Relaxed surfaces of BeGaBO4 (R-3)

Miller indices refer to the conventional cell with roughly a = 12.5 Å, c = 8.3 Å. A slab's termination, or an adsorbate's site, needn't be the most stable one. Unless it was free, the lattice is the bulk crystal's, which may come from another functional.

A (11-20) slab (12 B, 12 Be, 12 Ga and 48 O atoms), relaxed in r2SCAN:
84
Lattice="7.6649 0 0 3.0839 7.836 0 0 0 25.2023" pbc="T T F"
O 5.304 3.147 7.07
O 2.647 4.5 7.351
O 1.441 1.227 7.461
O 5.692 6.15 7.49
Be 2.411 5.976 7.582
O 8.727 6.614 7.619
B 0.312 0.47 7.68
O 4.222 0.645 7.66
O 6.712 0.974 7.65
O 7.63 3.668 7.721
Ga 1.612 3.057 7.834
Be 6.416 2.577 7.89
Ga 7.285 5.489 7.913
O 3.546 6.955 7.974
B 5.389 0.174 8.122
Ga 4.22 3.893 8.155
Be 2.915 0.864 8.337
B 4.901 6.46 8.594
O 2.99 2.482 9.011
O 4.633 5.244 9.402
O 5.324 7.626 9.414
O 5.463 0.211 9.677
O 6.228 2.495 9.655
O 7.561 5.454 9.76
B 5.87 1.352 10.531
Be 7.893 6.822 10.525
Ga 6.737 4.024 10.559
Ga 3.178 2.43 10.88
B 5.18 7.668 10.908
Be 4.27 5.231 11.009
O 3.069 4.221 11.16
O 3.987 6.826 11.302
O 1.906 1.207 11.45
O 6.489 7.165 11.363
O 7.006 0.901 11.473
O 4.805 1.827 11.467
O 8.167 3.381 11.494
O 9.12 6.52 11.626
O 5.52 4.545 11.828
B 10.347 7.338 11.933
Be 8.165 1.904 12.061
Ga 9.252 4.73 12.069
Be 4.874 2.014 13.141
Ga 6.871 7.024 13.133
B 5.776 4.415 13.269
O 2.938 7.209 13.374
O 7.003 5.234 13.576
O 4.872 0.537 13.709
O 8.234 2.091 13.735
O 6.033 3.017 13.729
O 3.468 2.711 13.753
O 1.969 4.589 13.839
O 4.472 4.928 13.9
O 5.389 7.533 14.043
Be 4.188 6.523 14.193
Ga 2.196 1.488 14.322
B 3.278 4.086 14.294
Ga 9.386 7.73 14.643
B 7.17 2.566 14.671
Be 8.23 4.932 14.678
O 8.562 6.3 15.442
O 6.811 1.423 15.547
O 7.576 3.707 15.525
O 3.135 4.128 15.788
O 3.825 6.51 15.8
O 2.385 1.436 16.191
B 3.557 5.294 16.608
Be 2.459 3.054 16.865
Ga 1.155 0.025 17.047
B 7.651 3.743 17.08
O 4.912 4.799 17.228
Be 6.624 1.341 17.313
Ga 8.838 6.265 17.289
Ga 3.762 0.861 17.368
O 5.409 0.25 17.481
O 8.817 3.273 17.543
B 5.063 3.448 17.522
O 6.328 2.944 17.552
O 7.396 5.14 17.583
Be 6.048 5.778 17.62
O 3.934 2.691 17.742
O 2.766 5.604 17.713
O 5.811 7.254 17.851
O 7.736 0.771 18.132

A (0001) slab (24 B, 24 Be, 24 Ga and 96 O atoms), relaxed in r2SCAN:
168
Lattice="12.3537 0 0 6.1769 10.6986 0 0 0 24.3761" pbc="T T F"
O 2.878 1.502 7.147
O 9.614 1.741 7.147
O 10.433 4.148 7.057
O 15.899 6.962 7.057
O 6.039 7.455 7.147
O 10.729 10.288 7.057
Be 10.835 2.699 7.304
Be 16.952 8.034 7.304
Be 9.274 10.664 7.304
O 6.528 1.865 7.418
Ga 4.727 2.198 7.417
Ga 8.087 2.995 7.417
O 4.528 4.113 7.418
O 7.475 4.721 7.418
Ga 5.717 5.506 7.417
O 12.575 5.052 7.464
O 10.442 7.981 7.464
O 14.044 8.364 7.464
B 11.221 5.081 7.639
B 14.696 7.177 7.639
B 11.144 9.139 7.639
O 12.043 2.207 8.197
O 16.775 9.326 8.197
O 8.243 9.865 8.197
Ga 9.647 0.259 8.323
Ga 1.578 2.214 8.323
Ga 7.306 8.225 8.323
O 14.49 3.941 8.535
O 8.522 6.878 8.535
O 14.049 10.578 8.535
B 13.464 5.003 8.585
B 9.954 7.236 8.585
B 13.643 9.159 8.585
O 10.671 5.91 8.68
O 14.253 6.286 8.68
O 12.137 9.201 8.68
Be 7.084 1.29 8.918
Be 3.752 3.918 8.918
Be 7.694 5.49 8.918
O 4.295 2.372 9.202
O 8.152 2.533 9.202
O 6.084 5.793 9.202
O 12.584 4.699 9.811
O 10.131 8.15 9.811
O 14.346 8.548 9.811
O 10.432 0.614 10.001
O 1.492 1.358 10.001
Ga 11.366 2.194 9.987
Be 10.925 4.98 10.017
Be 14.932 6.972 10.017
O 6.606 8.727 10.001
Ga 17.124 8.746 9.987
Be 11.204 9.446 10.017
Ga 8.571 10.457 9.987
O 4.205 0.182 10.103
O 10.093 3.551 10.103
O 4.232 6.965 10.103
O 6.274 1.351 10.32
B 4.776 1.587 10.299
B 8.592 3.343 10.299
O 4.21 4.589 10.32
O 8.046 4.758 10.32
B 5.163 5.769 10.299
O 10.702 5.75 11.348
O 14.377 6.394 11.348
O 11.982 9.254 11.348
O 8.218 0.3 11.406
O 2.328 3.431 11.406
Ga 13.492 4.813 11.391
O 7.985 6.967 11.406
Ga 9.776 7.307 11.391
Ga 13.794 9.278 11.391
Be 9.864 0.222 11.487
B 7.232 1.389 11.496
Be 1.437 2.046 11.487
O 4.415 2.368 11.545
O 8.096 2.64 11.545
B 3.764 3.741 11.496
B 7.535 5.568 11.496
O 6.02 5.691 11.545
Be 7.23 8.432 11.487
O 12.152 2.345 11.663
O 16.601 9.351 11.663
O 8.309 9.701 11.663
O 6.379 1.221 12.713
O 4.045 4.564 12.713
O 8.107 4.914 12.713
O 10.435 0.926 12.831
O 1.762 1.199 12.831
O 6.334 8.574 12.831
Be 4.74 1.521 12.889
B 11.299 2.177 12.88
Be 8.667 3.345 12.889
Be 5.124 5.833 12.889
B 17.172 8.696 12.88
B 8.59 10.524 12.88
O 3.849 0.135 12.97
O 10.313 3.266 12.97
Ga 10.914 4.987 12.985
O 12.725 5.011 13.028
Ga 14.932 6.958 12.985
O 4.369 7.298 12.97
O 10.331 7.871 13.028
O 14.005 8.515 13.028
Ga 11.216 9.452 12.985
B 9.939 0.223 14.077
B 1.401 1.98 14.077
O 12.256 2.215 14.057
B 7.191 8.495 14.077
O 16.661 9.507 14.057
O 8.144 9.675 14.057
O 8.438 0.015 14.273
O 1.971 3.384 14.273
O 8.122 7.299 14.273
Ga 7.164 1.372 14.389
O 4.685 2.209 14.375
O 8.099 2.953 14.375
Ga 3.783 3.808 14.389
Be 13.504 4.819 14.36
O 5.747 5.537 14.375
Ga 7.584 5.519 14.389
Be 9.776 7.293 14.36
Be 13.782 9.285 14.36
O 10.361 5.717 14.565
O 14.576 6.115 14.565
O 12.124 9.566 14.565
O 10.379 1.033 15.174
O 1.882 1.194 15.174
O 6.27 8.472 15.174
Be 11.446 2.276 15.458
Be 17.014 8.775 15.458
Be 8.601 10.347 15.458
O 12.571 5.064 15.696
O 10.454 7.979 15.696
O 14.036 8.355 15.696
O 10.658 3.687 15.841
B 11.064 5.106 15.791
B 14.753 7.029 15.791
O 16.186 7.387 15.841
B 11.243 9.262 15.791
O 10.217 10.324 15.841
Ga 4.599 1.352 16.053
Ga 8.883 3.307 16.053
Ga 5.048 6.04 16.053
O 6.488 1.36 16.179
O 4.11 4.4 16.179
O 7.932 4.939 16.179
B 13.564 5.126 16.737
B 10.011 7.088 16.737
B 13.486 9.183 16.737
O 10.663 5.901 16.912
O 14.266 6.284 16.912
O 12.133 9.212 16.912
Ga 10.444 0.571 16.959
Ga 1.45 1.369 16.959
O 12.003 1.701 16.958
Ga 6.637 8.759 16.959
O 17.233 9.544 16.958
O 7.826 10.152 16.958
Be 7.695 0.867 17.072
Be 3.08 3.601 17.072
Be 7.755 6.231 17.072
O 8.917 1.825 17.229
O 3.299 2.064 17.229
O 6.315 6.81 17.229
O 13.978 3.977 17.319
O 8.808 7.303 17.319
O 14.274 10.117 17.319

A (10-11) slab (12 B, 12 Be, 12 Ga and 48 O atoms), relaxed in r2SCAN:
84
Lattice="7.6649 0 0 -2.2905 7.3147 0 0 0 27.0729" pbc="T T F"
O 6.088 2.564 6.889
O 1.465 1.608 6.983
Ga 0.155 2.773 7.025
O 3.797 2.289 7.058
O 0.816 4.385 7.384
B 4.965 2.617 7.629
B 2.609 1.923 7.745
O 2.99 0.586 8.479
Be 1.877 6.901 8.583
B 1.236 4.139 8.7
O 2.334 3.063 8.843
O -1.84 6.01 8.775
O 5.537 0.15 8.983
O 4.98 3.022 9.027
Be 4.746 7.163 8.998
O 1.584 5.5 9.263
O 0.115 3.557 9.541
Ga -0.625 7.26 9.533
Ga 6.142 4.399 9.607
O 0.173 0.987 9.653
Be 3.499 3.071 9.93
Ga 5.31 1.105 10.614
Be 0.23 2.249 10.592
O 3.638 4.356 10.842
O 3.635 1.804 10.941
Ga 2.207 5.466 11
O -1.5 5.087 11.328
O 0.007 7.193 11.283
O 6.544 2.128 11.526
O 1.439 2.258 11.724
O 3.062 6.922 11.675
B 2.594 1.235 11.824
O 0.923 4.687 12.018
Be -0.326 5.784 12.109
Ga 4.74 4.554 12.298
B 1.18 3.384 12.673
B 6.376 2.328 12.978
O 5.058 2.984 13.169
Be 3.343 7.004 13.233
O 2.985 1.096 13.256
O -0.1 3.12 13.459
O 2.412 3.577 13.508
O 4.549 5.897 13.565
O -0.604 6.354 13.614
O 6.267 1.063 13.817
Be 3.618 2.47 13.839
O 1.903 6.491 13.904
B 0.585 7.147 14.095
B -1.884 6.091 14.4
Ga 2.222 4.921 14.775
Be -0.377 3.69 14.964
O 6.038 4.787 15.055
B 6.658 0.924 15.249
O -2.142 7.216 15.349
O 3.899 2.552 15.398
O 2.708 0.031 15.547
O 0.796 4.387 15.745
O -0.711 2.281 15.79
O 5.617 0.356 16.132
Ga 4.754 4.008 16.073
O 3.324 5.118 16.23
Ga 3.942 1.055 16.459
Be -0.934 7.226 16.481
Be 3.462 6.404 17.142
O 1.414 1.173 17.419
Ga -0.079 2.214 17.54
Ga 0.819 5.075 17.465
O -0.819 5.918 17.532
O 5.377 3.974 17.81
O 1.981 6.453 18.046
O 3.714 2.01 18.09
Be 2.215 2.311 18.075
O 4.628 6.411 18.23
O 1.136 3.464 18.298
B 5.725 5.335 18.373
Be 5.084 2.573 18.49
O 6.261 1.574 18.594
B 6.642 0.237 19.328
B 1.996 6.857 19.444
O -1.52 5.089 19.689
Ga -0.859 6.701 20.048
O 3.164 7.185 20.015
O 0.122 0.552 20.09
O 0.873 6.91 20.184

A (12-32) slab (24 B, 24 Be, 24 Ga and 96 O atoms), relaxed in r2SCAN:
168
Lattice="9.0768 0 0 -3.8684 14.0143 0 0 0 26.5155" pbc="T T F"
O 4.107 1.503 7.186
B 3.25 2.528 7.623
O -0.911 8.423 7.6
O 3.13 9.226 7.709
O 3.626 3.785 7.824
B 5.15 1.237 8.015
O 0.822 5.214 8.03
O 1.989 2.081 8.071
O 8.301 2.748 8.089
O 5.829 8.352 8.088
O 1.84 13.964 8.06
Ga -0.301 6.801 8.212
B -1.987 8.897 8.298
Be 3.198 13.099 8.265
Ga 1.916 10.266 8.415
O 4.563 13.63 8.378
O 0.349 11.444 8.544
Ga 0.744 3.447 8.649
Be 4.285 8.882 8.643
Be 1.987 0.828 9.038
O 5.511 2.205 8.955
Be 1.8 5.899 9.019
Ga 5.695 6.69 9.048
O 3.015 11.703 8.982
Be 4.514 3.769 9.117
O 1.14 7.232 9.229
Ga 0.7 13.042 9.34
O 4.047 7.323 9.446
O -1.837 9.851 9.361
Ga 7.332 2.232 9.473
O 5.548 4.898 9.482
O -1.584 6.592 9.5
O 3.383 0.44 9.632
Be -0.27 10.454 9.702
B 4.724 13.784 9.736
O 0.961 9.437 9.781
O 4.792 10.064 9.782
O 0.845 0.433 9.99
B 3.862 11.251 10.111
O 2.657 5.519 10.221
B 1.158 8.136 10.324
O 7.546 0.644 10.361
O 3.625 3.359 10.426
B 6.071 9.797 10.454
O 1.231 3.554 10.562
B 3.379 6.786 10.622
O 4.612 12.436 10.573
O 7.724 3.529 10.741
B 2.517 4.189 10.935
Be -1.401 7.316 10.93
Ga 4.015 1.633 10.974
O 2.444 7.877 11.04
O 6.29 8.382 10.955
O 1.555 13.344 10.971
Ga 6.444 4.725 11.12
O 2.924 10.671 11.148
O -0.129 11.245 11.109
O 0.011 7.947 11.311
Be 6.496 0.396 11.559
Be -0.072 3.423 11.649
O -2.866 10.72 11.599
O 4.338 6.388 11.692
Ga 1.132 0.86 11.756
Ga 1.548 11.706 11.786
O 5.572 1.71 11.946
Be 2.748 9.183 11.926
O -1.66 6.1 11.973
Be 5.312 12.132 11.968
O 2.795 1.381 12.305
O -0.212 1.915 12.372
O 2.651 4.491 12.402
Ga 5.271 7.827 12.394
O 5.423 4.034 12.487
Ga -1.236 10.773 12.464
O -2.741 13.217 12.498
O 0.228 4.595 12.774
Be 4.162 5.066 12.751
B 0.116 8.263 12.752
O 4.026 9.069 12.82
O 7.229 0.089 12.985
O 1.39 9.06 12.951
B 5.66 2.678 13.056
B -0.763 5.702 13.102
O -0.982 9.128 13.222
O 4.332 11.939 13.294
B 7.981 1.35 13.414
B 1.558 4.374 13.459
O -0.011 6.963 13.53
O 1.96 12.006 13.564
O 6.99 2.458 13.742
O -0.676 11.998 13.695
Be 3.057 1.987 13.765
B 3.234 12.804 13.763
O 1.795 3.019 14.028
O 6.09 7.85 14.017
O 4.567 2.561 14.113
O 7.43 5.138 14.143
Ga 4.586 10.293 14.051
Ga -1.922 13.24 14.121
O 4.423 5.671 14.211
O -0.199 0.953 14.543
Be -1.962 8.935 14.547
O 1.646 5.342 14.57
Be 0.601 11.884 14.589
Ga 1.802 9.361 14.729
O 2.88 0.665 14.824
Ga 6.087 6.193 14.759
Be 7.29 3.63 14.866
O 6.216 10.347 14.917
Be 0.722 6.656 14.956
O 3.339 13.12 15.204
Ga 0.774 2.328 15.396
O 3.478 9.821 15.406
O 0.425 10.396 15.368
Ga 3.204 5.419 15.541
O 1.795 7.723 15.544
O 0.905 13.19 15.476
B 4.701 2.863 15.58
O -2.94 12.684 15.56
Be 4.751 13.751 15.585
O -0.506 3.524 15.774
B 3.839 0.267 15.894
O -1.262 8.631 15.943
O 5.987 3.499 15.953
O 3.593 3.693 16.09
B -2.721 11.269 16.062
O -0.328 6.408 16.155
B 2.192 12.93 16.191
O 4.561 1.533 16.294
B -0.512 9.816 16.404
O 6.374 6.619 16.526
O -1.442 11.003 16.733
O 2.389 11.629 16.735
B -1.374 7.282 16.78
Be 3.619 10.613 16.814
O 3.835 6.613 16.884
O 8.803 0.46 17.015
O 1.67 2.155 17.033
Ga -0.114 4.82 17.042
O -0.697 13.744 17.07
Ga 2.65 8.025 17.176
O 5.186 11.216 17.155
O 2.21 13.835 17.286
Be 2.704 3.283 17.398
Ga 1.524 0.362 17.468
Be 5.418 1.153 17.497
Be 5.231 6.224 17.478
O 0.335 9.364 17.533
O 1.707 4.847 17.56
Ga 6.474 3.606 17.866
Be -0.935 12.185 17.872
O 3.001 9.623 17.971
O -1.213 7.436 18.138
Ga 1.434 10.801 18.1
B 5.337 12.17 18.218
Ga 7.519 0.252 18.304
Be 0.152 7.968 18.251
O -1.083 4.304 18.426
O 5.229 4.972 18.444
O -2.479 12.715 18.427
O 6.396 1.839 18.485
B 2.068 5.815 18.5
O 1.51 7.103 18.455
O 3.592 3.268 18.692
O 0.22 11.84 18.807
B 3.969 4.525 18.892
O 4.261 12.644 18.915
O 3.112 5.549 19.33
